Relaxed structures from a DFT study of Ir on Mo's site at the 1/2⟨111⟩ edge dislocation in Mo (Im-3m)

They can include metastable forms and reference structures, such as a clean host or a free molecule. Learned potentials proposed many of the starting structures, and made any amorphous part.

The defect in the dipole's cell (IrMo608), relaxed in PBEsol with the first 428 atoms held:
609
Lattice="39.4671 0 0 0.48 30.9928 -2.5555 0 0 7.6665" pbc="T T T"
Mo 0.737 15.525 -1.279
Mo 19.166 15.548 -1.276
Mo 3.352 15.666 -1.283
Mo 16.553 15.688 -1.271
Mo 5.978 15.79 -1.285
Mo 13.926 15.808 -1.269
Mo 8.623 15.868 -1.281
Mo 11.278 15.875 -1.274
Mo 3.249 20.169 -1.292
Mo 16.651 20.191 -1.264
Mo 5.921 20.255 -1.288
Mo 8.605 20.305 -1.281
Mo 11.294 20.31 -1.274
Mo 13.979 20.27 -1.267
Mo 3.116 24.606 -1.279
Mo 16.776 24.633 -1.279
Mo 5.853 24.684 -1.278
Mo 8.585 24.732 -1.278
Mo 11.314 24.739 -1.277
Mo 14.043 24.704 -1.277
Mo 39.632 28.833 -1.274
Mo 19.711 28.874 -1.284
Mo 2.982 28.958 -1.275
Mo 16.897 29.002 -1.282
Mo 5.782 29.067 -1.276
Mo 8.563 29.141 -1.276
Mo 14.105 29.103 -1.283
Mo 11.332 29.156 -1.281
Mo 7.921 9.15 -0.061
Mo 0.536 0.027 -0.001
Mo 17.433 0.123 -0.001
Mo 3.369 0.162 -0.002
Mo 6.193 0.287 -0.003
Mo 14.602 0.259 -0.001
Mo 8.998 0.365 -0.001
Mo 11.792 0.355 -0.001
Mo 26 4.092 0.002
Mo 28.751 4.053 -0.001
Mo 31.499 4.063 -0.003
Mo 34.255 4.121 -0.004
Mo 23.237 4.174 0.003
Mo 37.024 4.211 -0.005
Mo 0.342 4.321 -0.009
Mo 20.457 4.281 0.006
Mo 3.151 4.448 -0.015
Mo 17.654 4.41 0.012
Mo 6.005 4.602 -0.018
Mo 14.806 4.567 0.015
Mo 11.882 4.737 0
Mo 8.942 4.756 -0.001
Mo 26.061 8.509 -0.007
Mo 28.769 8.474 -0.003
Mo 31.477 8.481 0.001
Mo 34.185 8.527 0.005
Mo 23.36 8.578 -0.009
Mo 36.887 8.604 0.007
Mo 20.668 8.673 -0.008
Mo 39.581 8.703 0.005
Mo 2.783 8.817 0
Mo 17.996 8.785 -0.003
Mo 15.368 8.926 0.015
Mo 5.402 8.957 -0.021
Mo 10.372 9.237 0.008
Mo 36.768 13.08 0.011
Mo 20.845 13.179 -0.012
Mo 39.395 13.207 0.009
Mo 2.541 13.349 0.006
Mo 18.233 13.32 -0.008
Mo 5.145 13.5 0.004
Mo 15.631 13.474 -0.004
Mo 7.76 13.626 0.002
Mo 13.021 13.609 -0.001
Mo 10.391 13.67 0
Mo 2.426 17.883 -0.013
Mo 18.353 17.864 0.012
Mo 5.066 17.995 -0.012
Mo 15.719 17.981 0.014
Mo 7.724 18.072 -0.007
Mo 10.396 18.096 0.002
Mo 13.065 18.064 0.01
Mo 2.286 22.367 -0.008
Mo 15.813 22.448 0.007
Mo 18.508 22.36 0.006
Mo 4.986 22.452 -0.007
Mo 7.693 22.509 -0.004
Mo 10.401 22.529 0.001
Mo 13.109 22.507 0.004
Mo 2.124 26.756 0.004
Mo 18.688 26.756 -0.007
Mo 4.898 26.854 0.002
Mo 7.657 26.924 0.001
Mo 10.407 26.95 0
Mo 13.156 26.926 -0.003
Mo 15.914 26.857 -0.004
Mo 35.763 30.797 -0.001
Mo 21.696 30.924 -0.001
Mo 38.594 30.931 -0.001
Mo 12.836 9.119 0.058
Mo 4.847 6.682 1.25
Mo 7.726 6.818 1.226
Mo 30.587 1.847 1.276
Mo 25.041 1.926 1.281
Mo 27.819 1.855 1.279
Mo 33.362 1.905 1.274
Mo 22.242 2.038 1.281
Mo 36.157 2.006 1.274
Mo 38.969 2.127 1.272
Mo 19.421 2.17 1.283
Mo 2.33 2.26 1.269
Mo 16.58 2.319 1.285
Mo 5.179 2.408 1.269
Mo 8.033 2.543 1.271
Mo 13.721 2.477 1.281
Mo 10.875 2.571 1.279
Mo 25.12 6.316 1.276
Mo 27.85 6.268 1.276
Mo 30.578 6.262 1.276
Mo 33.309 6.298 1.277
Mo 22.385 6.396 1.278
Mo 36.044 6.367 1.277
Mo 19.643 6.496 1.283
Mo 38.785 6.46 1.275
Mo 2.066 6.567 1.267
Mo 16.886 6.612 1.296
Mo 14.068 6.742 1.31
Mo 11.056 6.852 1.3
Mo 27.882 10.699 1.27
Mo 30.571 10.69 1.277
Mo 33.258 10.725 1.284
Mo 22.534 10.842 1.262
Mo 25.2 10.752 1.264
Mo 35.934 10.801 1.29
Mo 38.594 10.906 1.29
Mo 1.764 11.03 1.288
Mo 19.887 10.957 1.265
Mo 17.268 11.093 1.27
Mo 4.369 11.178 1.281
Mo 14.681 11.264 1.281
Mo 6.945 11.353 1.271
Mo 12.107 11.42 1.286
Mo 9.524 11.462 1.274
Mo 20.036 15.499 1.276
Mo 1.608 15.573 1.275
Mo 17.425 15.642 1.284
Mo 4.225 15.71 1.271
Mo 6.857 15.822 1.271
Mo 14.804 15.772 1.287
Mo 9.509 15.879 1.276
Mo 12.163 15.86 1.284
Mo 1.477 20.097 1.264
Mo 4.138 20.201 1.263
Mo 14.872 20.248 1.29
Mo 17.538 20.157 1.291
Mo 6.814 20.276 1.27
Mo 9.502 20.311 1.276
Mo 12.19 20.302 1.284
Mo 1.288 24.542 1.279
Mo 4.029 24.635 1.277
Mo 17.689 24.604 1.276
Mo 6.765 24.704 1.276
Mo 9.495 24.739 1.278
Mo 12.223 24.732 1.278
Mo 14.953 24.684 1.278
Mo 20.653 28.828 1.27
Mo 1.106 28.876 1.282
Mo 3.917 28.997 1.28
Mo 17.833 28.961 1.272
Mo 6.712 29.097 1.28
Mo 12.255 29.145 1.275
Mo 15.033 29.074 1.272
Mo 9.486 29.154 1.278
Mo 37.95 4.246 2.55
Mo 1.275 4.361 2.545
Mo 4.096 4.495 2.539
Mo 6.971 4.659 2.537
Mo 26.964 8.493 2.55
Mo 21.564 8.639 2.547
Mo 24.26 8.552 2.547
Mo 6.254 9.014 2.521
Mo 8.748 9.203 2.507
Mo 21.718 13.135 2.542
Mo 19.102 13.271 2.546
Mo 0.676 17.796 2.544
Mo 3.303 17.923 2.542
Mo 5.95 18.025 2.544
Mo 3.185 22.398 2.547
Mo 5.887 22.475 2.549
Mo 19.617 26.718 2.547
Mo 1.48 0.072 2.554
Mo 18.378 0.075 2.554
Mo 4.312 0.206 2.554
Mo 15.544 0.216 2.554
Mo 7.13 0.321 2.553
Mo 12.727 0.331 2.556
Mo 9.93 0.373 2.554
Mo 24.16 4.143 2.558
Mo 26.917 4.074 2.557
Mo 29.666 4.051 2.554
Mo 32.417 4.078 2.552
Mo 35.176 4.148 2.552
Mo 21.386 4.243 2.561
Mo 18.592 4.365 2.566
Mo 15.761 4.51 2.57
Mo 12.871 4.684 2.567
Mo 9.923 4.78 2.555
Mo 29.671 8.472 2.554
Mo 32.38 8.492 2.558
Mo 35.087 8.55 2.561
Mo 37.787 8.635 2.562
Mo 1.008 8.739 2.56
Mo 18.882 8.746 2.551
Mo 3.665 8.86 2.552
Mo 16.235 8.876 2.562
Mo 13.665 9.045 2.599
Mo 11.18 9.222 2.593
Mo 37.646 13.12 2.566
Mo 0.801 13.253 2.564
Mo 3.409 13.399 2.561
Mo 16.498 13.422 2.551
Mo 6.015 13.547 2.559
Mo 13.892 13.569 2.553
Mo 8.635 13.652 2.557
Mo 11.269 13.661 2.556
Mo 19.227 17.82 2.566
Mo 16.6 17.945 2.569
Mo 13.952 18.041 2.567
Mo 8.614 18.086 2.55
Mo 11.287 18.092 2.56
Mo 16.712 22.421 2.562
Mo 8.596 22.52 2.553
Mo 11.304 22.526 2.557
Mo 14.012 22.491 2.56
Mo 39.732 26.682 2.562
Mo 3.05 26.791 2.558
Mo 16.837 26.826 2.55
Mo 5.819 26.882 2.557
Mo 8.574 26.938 2.556
Mo 11.323 26.948 2.554
Mo 14.074 26.907 2.552
Mo 36.706 30.841 2.555
Mo 22.642 30.876 2.555
Mo 39.539 30.976 2.555
Mo 28.742 1.844 3.833
Mo 25.969 1.896 3.836
Mo 31.511 1.86 3.83
Mo 34.292 1.935 3.829
Mo 23.177 1.997 3.836
Mo 37.092 2.045 3.829
Mo 20.364 2.124 3.837
Mo 0.443 2.17 3.827
Mo 3.277 2.308 3.824
Mo 17.53 2.267 3.84
Mo 14.674 2.425 3.839
Mo 6.132 2.458 3.825
Mo 8.98 2.568 3.826
Mo 11.822 2.555 3.837
Mo 26.031 6.296 3.831
Mo 28.759 6.262 3.831
Mo 31.488 6.269 3.831
Mo 34.22 6.318 3.832
Mo 23.297 6.366 3.832
Mo 36.957 6.397 3.832
Mo 0.233 6.494 3.828
Mo 20.558 6.461 3.835
Mo 2.987 6.605 3.816
Mo 17.809 6.572 3.845
Mo 5.788 6.724 3.801
Mo 8.73 6.847 3.791
Mo 26.093 10.73 3.821
Mo 28.778 10.691 3.827
Mo 31.467 10.697 3.834
Mo 34.152 10.747 3.842
Mo 23.421 10.809 3.817
Mo 36.823 10.834 3.845
Mo 20.767 10.916 3.819
Mo 39.476 10.945 3.845
Mo 18.138 11.045 3.824
Mo 2.636 11.076 3.842
Mo 5.231 11.236 3.833
Mo 15.54 11.203 3.832
Mo 7.805 11.399 3.826
Mo 12.967 11.376 3.841
Mo 10.387 11.468 3.835
Mo 39.334 15.478 3.833
Mo 2.48 15.62 3.828
Mo 18.296 15.595 3.837
Mo 15.679 15.732 3.841
Mo 5.101 15.752 3.825
Mo 7.739 15.848 3.828
Mo 13.045 15.837 3.841
Mo 10.394 15.881 3.835
Mo 2.362 20.134 3.819
Mo 18.423 20.121 3.846
Mo 5.028 20.23 3.821
Mo 15.762 20.221 3.846
Mo 7.709 20.293 3.827
Mo 10.398 20.313 3.834
Mo 13.085 20.288 3.841
Mo 2.202 24.575 3.833
Mo 18.602 24.572 3.83
Mo 4.942 24.661 3.832
Mo 7.675 24.72 3.832
Mo 10.405 24.741 3.833
Mo 13.133 24.72 3.833
Mo 15.864 24.66 3.832
Mo 38.689 28.789 3.839
Mo 2.045 28.918 3.836
Mo 18.771 28.919 3.827
Mo 4.851 29.034 3.835
Mo 15.964 29.04 3.828
Mo 7.638 29.122 3.835
Mo 13.179 29.128 3.829
Mo 10.409 29.159 3.832
Mo 15.018 6.695 3.86
Mo 12.106 6.833 3.881
Mo 19.324 0.027 5.11
Mo 2.425 0.117 5.11
Mo 5.254 0.248 5.109
Mo 16.488 0.17 5.109
Mo 8.065 0.348 5.109
Mo 13.663 0.298 5.111
Mo 10.86 0.369 5.109
Mo 25.081 4.116 5.113
Mo 27.834 4.061 5.111
Mo 30.582 4.054 5.108
Mo 33.335 4.097 5.107
Mo 22.313 4.207 5.115
Mo 36.099 4.179 5.106
Mo 19.526 4.322 5.119
Mo 38.878 4.283 5.103
Mo 2.211 4.403 5.099
Mo 5.047 4.546 5.093
Mo 16.71 4.458 5.126
Mo 13.843 4.626 5.127
Mo 7.948 4.712 5.099
Mo 10.895 4.772 5.108
Mo 25.16 8.528 5.103
Mo 27.866 8.482 5.106
Mo 30.574 8.474 5.11
Mo 33.283 8.508 5.114
Mo 22.462 8.607 5.102
Mo 35.988 8.576 5.117
Mo 19.774 8.708 5.104
Mo 38.685 8.668 5.117
Mo 1.898 8.776 5.114
Mo 17.114 8.829 5.112
Mo 4.54 8.907 5.101
Mo 14.512 8.981 5.139
Mo 7.095 9.082 5.061
Mo 9.574 9.234 5.087
Mo 22.594 13.093 5.096
Mo 19.972 13.224 5.099
Mo 38.521 13.163 5.121
Mo 1.672 13.3 5.119
Mo 4.277 13.45 5.115
Mo 17.365 13.37 5.104
Mo 14.762 13.523 5.107
Mo 6.886 13.59 5.114
Mo 12.146 13.64 5.111
Mo 9.513 13.667 5.112
Mo 1.55 17.84 5.099
Mo 17.478 17.906 5.124
Mo 4.184 17.96 5.098
Mo 14.837 18.013 5.123
Mo 6.836 18.051 5.101
Mo 9.504 18.094 5.109
Mo 12.177 18.081 5.118
Mo 1.388 22.334 5.103
Mo 4.085 22.426 5.103
Mo 17.611 22.392 5.118
Mo 6.79 22.494 5.105
Mo 9.499 22.527 5.11
Mo 12.207 22.519 5.113
Mo 14.913 22.471 5.117
Mo 1.196 26.72 5.116
Mo 3.974 26.824 5.113
Mo 17.761 26.792 5.105
Mo 6.739 26.905 5.112
Mo 9.491 26.947 5.111
Mo 12.239 26.94 5.108
Mo 14.993 26.884 5.107
Mo 23.587 30.829 5.11
Mo 37.65 30.886 5.111
Mo 20.75 30.972 5.11
Mo 12.011 9.179 5.168
Mo 6.746 6.771 6.35
Mo 29.665 1.842 6.388
Mo 26.895 1.872 6.391
Mo 32.435 1.88 6.385
Mo 24.11 1.959 6.391
Mo 35.223 1.969 6.385
Mo 21.304 2.08 6.392
Mo 38.03 2.085 6.383
Mo 1.385 2.214 6.382
Mo 18.477 2.218 6.394
Mo 4.227 2.357 6.38
Mo 15.628 2.372 6.396
Mo 7.084 2.505 6.384
Mo 12.77 2.521 6.391
Mo 9.927 2.575 6.386
Mo 24.209 6.34 6.387
Mo 26.94 6.28 6.386
Mo 29.668 6.26 6.387
Mo 32.398 6.281 6.387
Mo 35.132 6.341 6.387
Mo 21.472 6.427 6.389
Mo 37.871 6.428 6.387
Mo 1.149 6.53 6.381
Mo 18.727 6.533 6.397
Mo 3.913 6.644 6.367
Mo 15.956 6.653 6.412
Mo 13.098 6.794 6.433
Mo 9.837 6.851 6.375
Mo 26.987 10.712 6.378
Mo 29.674 10.688 6.385
Mo 32.363 10.709 6.392
Mo 24.31 10.779 6.374
Mo 35.044 10.772 6.399
Mo 21.649 10.878 6.373
Mo 37.71 10.868 6.401
Mo 0.888 10.987 6.401
Mo 19.011 11 6.377
Mo 3.505 11.125 6.396
Mo 16.403 11.146 6.383
Mo 6.089 11.297 6.385
Mo 13.826 11.325 6.396
Mo 8.665 11.438 6.381
Mo 11.248 11.452 6.396
Mo 29.682 19.528 -1.28
Mo 27.105 19.635 -1.296
Mo 32.259 19.622 -1.263
Mo 24.531 19.798 -1.283
Mo 34.834 19.775 -1.275
Mo 37.433 19.928 -1.287
Mo 21.933 19.953 -1.272
Mo 0.595 20.057 -1.291
Mo 19.305 20.083 -1.266
Mo 27.97 24.141 -1.335
Mo 25.053 24.308 -1.312
Mo 22.261 24.428 -1.296
Mo 37.092 24.399 -1.261
Mo 19.514 24.539 -1.283
Mo 39.842 24.508 -1.275
Mo 28.261 28.432 -1.284
Mo 31.09 28.422 -1.272
Mo 33.941 28.545 -1.273
Mo 25.409 28.569 -1.284
Mo 22.546 28.733 -1.287
Mo 36.8 28.698 -1.27
Mo 31.371 24.131 -1.22
Mo 34.297 24.286 -1.244
Mo 28.873 21.777 -0.08
Mo 26.404 21.956 -0.062
Mo 28.786 12.911 -0.007
Mo 31.46 12.916 0.004
Mo 26.12 12.959 -0.014
Mo 34.122 12.979 0.01
Mo 23.473 13.056 -0.016
Mo 28.803 17.347 -0.001
Mo 31.443 17.34 -0.009
Mo 26.183 17.44 0.004
Mo 34.055 17.465 -0.003
Mo 23.575 17.577 0
Mo 36.661 17.606 -0.005
Mo 20.97 17.727 0.007
Mo 39.27 17.75 -0.01
Mo 33.806 21.998 0.038
Mo 23.831 22.125 -0.015
Mo 36.408 22.145 0.004
Mo 21.187 22.254 0.001
Mo 39.065 22.263 -0.005
Mo 30.154 26.187 0.004
Mo 27.225 26.294 -0.012
Mo 33.11 26.35 0.016
Mo 24.31 26.493 -0.021
Mo 35.985 26.514 0.018
Mo 21.481 26.636 -0.014
Mo 38.802 26.643 0.009
Mo 30.145 30.621 0
Mo 27.352 30.663 -0.003
Mo 32.941 30.679 0.002
Mo 24.535 30.781 -0.001
Mo 31.301 21.807 0.136
Mo 25.994 24.27 1.226
Mo 27.909 15.143 1.27
Mo 30.563 15.125 1.278
Mo 25.268 15.229 1.266
Mo 33.216 15.182 1.285
Mo 35.845 15.296 1.283
Mo 22.647 15.357 1.27
Mo 38.463 15.431 1.279
Mo 30.553 19.528 1.266
Mo 27.971 19.601 1.278
Mo 25.39 19.741 1.267
Mo 33.124 19.661 1.295
Mo 35.7 19.831 1.275
Mo 22.801 19.904 1.279
Mo 20.184 20.041 1.288
Mo 38.308 19.973 1.267
Mo 29.026 24.066 1.274
Mo 32.408 24.191 1.335
Mo 35.243 24.327 1.304
Mo 23.184 24.391 1.254
Mo 38.013 24.437 1.288
Mo 20.428 24.504 1.27
Mo 29.205 28.412 1.274
Mo 26.362 28.514 1.272
Mo 32.038 28.451 1.284
Mo 34.897 28.599 1.284
Mo 23.497 28.681 1.269
Mo 37.747 28.745 1.285
Mo 27.007 12.938 2.543
Mo 24.352 13.019 2.54
Mo 37.529 17.656 2.549
Mo 27.198 21.92 2.465
Mo 24.686 22.075 2.53
Mo 0.493 22.298 2.549
Mo 25.269 26.436 2.533
Mo 22.42 26.591 2.539
Mo 29.677 12.907 2.552
Mo 32.348 12.933 2.562
Mo 35.006 13.009 2.566
Mo 29.68 17.334 2.553
Mo 27.05 17.393 2.553
Mo 32.311 17.383 2.554
Mo 24.44 17.526 2.555
Mo 34.924 17.509 2.552
Mo 21.839 17.678 2.56
Ir 29.683 21.676 2.552
Mo 32.169 21.903 2.643
Mo 34.677 22.052 2.58
Mo 22.075 22.214 2.554
Mo 37.288 22.187 2.556
Mo 19.402 22.326 2.56
Mo 28.208 26.226 2.553
Mo 31.137 26.216 2.556
Mo 34.079 26.412 2.578
Mo 36.928 26.559 2.57
Mo 28.285 30.638 2.554
Mo 31.073 30.631 2.556
Mo 25.477 30.736 2.554
Mo 33.878 30.714 2.557
Mo 28.794 15.128 3.827
Mo 31.449 15.138 3.835
Mo 26.144 15.191 3.821
Mo 34.093 15.217 3.841
Mo 23.519 15.312 3.825
Mo 36.718 15.339 3.837
Mo 20.905 15.451 3.829
Mo 28.811 19.534 3.842
Mo 31.393 19.591 3.829
Mo 26.241 19.678 3.813
Mo 33.975 19.721 3.841
Mo 23.666 19.854 3.833
Mo 36.565 19.88 3.829
Mo 21.058 19.998 3.841
Mo 39.183 20.016 3.821
Mo 30.308 24.066 3.836
Mo 26.939 24.205 3.776
Mo 24.109 24.351 3.806
Mo 21.342 24.467 3.822
Mo 38.927 24.473 3.839
Mo 30.146 28.409 3.836
Mo 27.313 28.465 3.826
Mo 32.988 28.494 3.838
Mo 24.451 28.627 3.826
Mo 35.85 28.65 3.841
Mo 21.598 28.782 3.825
Mo 33.352 24.251 3.885
Mo 36.169 24.363 3.856
Mo 28.067 21.819 4.971
Mo 27.895 12.92 5.101
Mo 30.568 12.91 5.111
Mo 25.235 12.988 5.096
Mo 33.236 12.952 5.119
Mo 35.887 13.044 5.122
Mo 27.918 17.347 5.116
Mo 30.557 17.344 5.108
Mo 33.18 17.427 5.103
Mo 25.308 17.48 5.11
Mo 22.706 17.627 5.113
Mo 35.791 17.557 5.107
Mo 38.398 17.703 5.102
Mo 20.099 17.773 5.12
Mo 25.56 22.019 5.073
Mo 35.532 22.101 5.125
Mo 22.954 22.171 5.105
Mo 38.175 22.227 5.109
Mo 20.298 22.29 5.114
Mo 29.191 26.19 5.106
Mo 32.121 26.279 5.123
Mo 26.237 26.371 5.094
Mo 23.363 26.544 5.092
Mo 35.038 26.466 5.131
Mo 37.868 26.602 5.123
Mo 20.547 26.679 5.1
Mo 29.214 30.623 5.111
Mo 32.005 30.649 5.112
Mo 26.415 30.697 5.108
Mo 34.819 30.755 5.112
Mo 30.497 21.771 5.181
Mo 32.964 21.935 5.173
Mo 29.679 15.116 6.386
Mo 27.027 15.165 6.379
Mo 32.332 15.158 6.393
Mo 24.393 15.268 6.38
Mo 34.969 15.255 6.394
Mo 21.776 15.403 6.383
Mo 37.59 15.385 6.392
